Relaxed surfaces of TlRh2O4 (Pmmn)

Miller indices refer to the conventional cell with roughly a = 6.1 Å, b = 12.9 Å, c = 5.3 Å. A slab's termination, or an adsorbate's site, needn't be the most stable one. Unless it was free, the lattice is the bulk crystal's, which may come from another functional.

A (010) slab (16 O, 8 Rh and 4 Tl atoms), relaxed in r2SCAN with the first 19 atoms held:
28
Lattice="5.3073 0 0 0 6.1323 0 0 0 27.1912" pbc="T T F"
Tl 0.91 4.599 6.291
O 4.451 4.599 8.13
O 1.762 0.001 8.151
O 1.762 3.065 8.151
O 4.408 1.533 8.257
Rh 0 0 9.148
Rh 0 3.066 9.148
Rh 2.663 4.599 9.114
Rh 2.644 1.533 9.181
O 0.866 1.533 10.135
O 3.539 3.076 10.134
O 0.896 4.599 10.099
O 3.539 6.122 10.134
Tl 4.618 1.533 12.346
Tl 2.411 4.599 12.346
O 0.866 1.533 14.556
O 3.539 3.076 14.558
O 0.896 4.599 14.592
O 3.539 6.122 14.558
Rh 2.644 1.533 15.476
Rh 5.306 0.002 15.558
Rh 5.306 3.064 15.558
Rh 2.664 4.599 15.582
O 1.778 0.026 16.536
O 4.386 1.533 16.531
O 1.778 3.041 16.536
O 4.44 4.599 16.473
Tl 2.63 1.533 18.434

A (010) slab with O added as an adsorbate (17 O, 8 Rh and 4 Tl atoms), relaxed in r2SCAN with the first 19 atoms held:
29
Lattice="5.3073 0 0 0 6.1323 0 0 0 27.1912" pbc="T T F"
Tl 0.91 4.599 6.291
O 4.451 4.599 8.13
O 1.762 0.001 8.151
O 1.762 3.065 8.151
O 4.408 1.533 8.257
Rh 0 0 9.148
Rh 0 3.066 9.148
Rh 2.663 4.599 9.114
Rh 2.644 1.533 9.181
O 0.866 1.533 10.135
O 3.539 3.076 10.134
O 0.896 4.599 10.099
O 3.539 6.122 10.134
Tl 4.618 1.533 12.346
Tl 2.411 4.599 12.346
O 0.866 1.533 14.556
O 3.539 3.076 14.558
O 0.896 4.599 14.592
O 3.539 6.122 14.558
Rh 2.628 1.533 15.511
Rh 0.008 3.073 15.554
Rh 2.657 4.599 15.598
Rh 0.008 6.126 15.554
O 4.447 4.599 16.444
O 1.764 0.02 16.544
O 4.392 1.533 16.542
O 1.764 3.046 16.544
O 4.403 1.533 17.941
Tl 1.681 1.534 18.721

A (010) slab with O added as an adsorbate (17 O, 8 Rh and 4 Tl atoms), relaxed in r2SCAN with the first 19 atoms held:
29
Lattice="5.3073 0 0 0 6.1323 0 0 0 27.1912" pbc="T T F"
Tl 2.631 1.533 6.248
O 1.774 0.018 8.149
O 1.774 3.048 8.149
O 4.398 1.533 8.161
O 4.439 4.599 8.229
Rh 0 0 9.148
Rh 0 3.066 9.148
Rh 2.663 4.599 9.114
Rh 2.644 1.533 9.181
O 0.866 1.533 10.135
O 3.539 3.076 10.134
O 0.896 4.599 10.099
O 3.539 6.122 10.134
Tl 4.618 1.533 12.346
Tl 2.411 4.599 12.346
O 0.866 1.533 14.556
O 3.539 3.076 14.558
O 0.896 4.599 14.592
O 3.539 6.122 14.558
Rh 0.01 0.006 15.553
Rh 2.643 1.533 15.552
Rh 0.01 3.06 15.553
Rh 2.644 4.599 15.556
O 4.423 1.533 16.416
O 1.766 0.006 16.541
O 1.766 3.06 16.541
O 4.421 4.599 16.566
O 4.44 4.599 17.965
Tl 1.735 4.599 18.728

A (010) slab with Cl added as an adsorbate (1 Cl, 16 O, 8 Rh and 4 Tl atoms), relaxed in r2SCAN with the first 19 atoms held:
29
Lattice="5.3073 0 0 0 6.1323 0 0 0 27.1912" pbc="T T F"
Tl 0.91 4.599 6.291
O 4.451 4.599 8.13
O 1.762 0.001 8.151
O 1.762 3.065 8.151
O 4.408 1.533 8.257
Rh 0 0 9.148
Rh 0 3.066 9.148
Rh 2.663 4.599 9.114
Rh 2.644 1.533 9.181
O 0.866 1.533 10.135
O 3.539 3.076 10.134
O 0.896 4.599 10.099
O 3.539 6.122 10.134
Tl 4.618 1.533 12.346
Tl 2.411 4.599 12.346
O 0.866 1.533 14.556
O 3.539 3.076 14.558
O 0.896 4.599 14.592
O 3.539 6.122 14.558
Rh 2.642 1.533 15.519
Rh 0.001 3.07 15.55
Rh 0 6.128 15.55
Rh 2.662 4.599 15.602
O 4.418 1.533 16.42
O 1.759 0.047 16.548
O 1.758 3.019 16.548
O 4.433 4.599 16.478
Tl 1.471 1.534 18.693
Cl 4.103 1.533 19.499

A (010) slab with Cl added as an adsorbate (1 Cl, 16 O, 8 Rh and 4 Tl atoms), relaxed in r2SCAN with the first 19 atoms held:
29
Lattice="5.3073 0 0 0 6.1323 0 0 0 27.1912" pbc="T T F"
Tl 2.631 1.533 6.248
O 1.774 0.018 8.149
O 1.774 3.048 8.149
O 4.398 1.533 8.161
O 4.439 4.599 8.229
Rh 0 0 9.148
Rh 0 3.066 9.148
Rh 2.663 4.599 9.114
Rh 2.644 1.533 9.181
O 0.866 1.533 10.135
O 3.539 3.076 10.134
O 0.896 4.599 10.099
O 3.539 6.122 10.134
Tl 4.618 1.533 12.346
Tl 2.411 4.599 12.346
O 0.866 1.533 14.556
O 3.539 3.076 14.558
O 0.896 4.599 14.592
O 3.539 6.122 14.558
Rh 0.003 0.003 15.546
Rh 0.003 3.063 15.546
Rh 2.641 1.533 15.559
Rh 2.657 4.6 15.574
O 4.407 1.533 16.441
O 1.751 3.092 16.547
O 4.461 4.6 16.466
O 1.752 6.107 16.548
Tl 1.122 4.59 18.704
Cl 3.745 4.59 19.549

A (010) slab with Cl added as an adsorbate (1 Cl, 16 O, 8 Rh and 4 Tl atoms), relaxed in r2SCAN with the first 19 atoms held:
29
Lattice="5.3073 0 0 0 6.1323 0 0 0 27.1912" pbc="T T F"
Tl 0.91 4.599 6.291
O 4.451 4.599 8.13
O 1.762 0.001 8.151
O 1.762 3.065 8.151
O 4.408 1.533 8.257
Rh 0 0 9.148
Rh 0 3.066 9.148
Rh 2.663 4.599 9.114
Rh 2.644 1.533 9.181
O 0.866 1.533 10.135
O 3.539 3.076 10.134
O 0.896 4.599 10.099
O 3.539 6.122 10.134
Tl 4.618 1.533 12.346
Tl 2.411 4.599 12.346
O 0.866 1.533 14.556
O 3.539 3.076 14.558
O 0.896 4.599 14.592
O 3.539 6.122 14.558
Rh 2.646 1.526 15.524
Rh 0 0.007 15.56
Rh 5.306 3.061 15.569
Rh 2.662 4.602 15.585
O 1.778 3.046 16.444
O 1.78 0.018 16.537
O 4.389 1.513 16.507
O 4.439 4.611 16.466
Tl 3.126 0.425 18.862
Cl 3.091 3.87 19.354

A (010) slab (16 O, 8 Rh and 4 Tl atoms), relaxed in r2SCAN with the first 19 atoms held:
28
Lattice="5.3073 0 0 0 6.1323 0 0 0 27.1912" pbc="T T F"
Tl 0.91 4.599 6.291
O 4.451 4.599 8.13
O 1.762 0.001 8.151
O 1.762 3.065 8.151
O 4.408 1.533 8.257
Rh 0 0 9.148
Rh 0 3.066 9.148
Rh 2.663 4.599 9.114
Rh 2.644 1.533 9.181
O 0.866 1.533 10.135
O 3.539 3.076 10.134
O 0.896 4.599 10.099
O 3.539 6.122 10.134
Tl 4.618 1.533 12.346
Tl 2.411 4.599 12.346
O 0.866 1.533 14.556
O 3.539 3.076 14.558
O 0.896 4.599 14.592
O 3.539 6.122 14.558
Rh 2.649 1.533 15.515
Rh 5.306 3.069 15.534
Rh 5.306 6.129 15.534
Rh 2.661 4.599 15.588
O 1.76 0.031 16.54
O 4.42 1.533 16.523
O 1.76 3.034 16.54
O 4.444 4.599 16.472
Tl 0.892 1.534 18.391
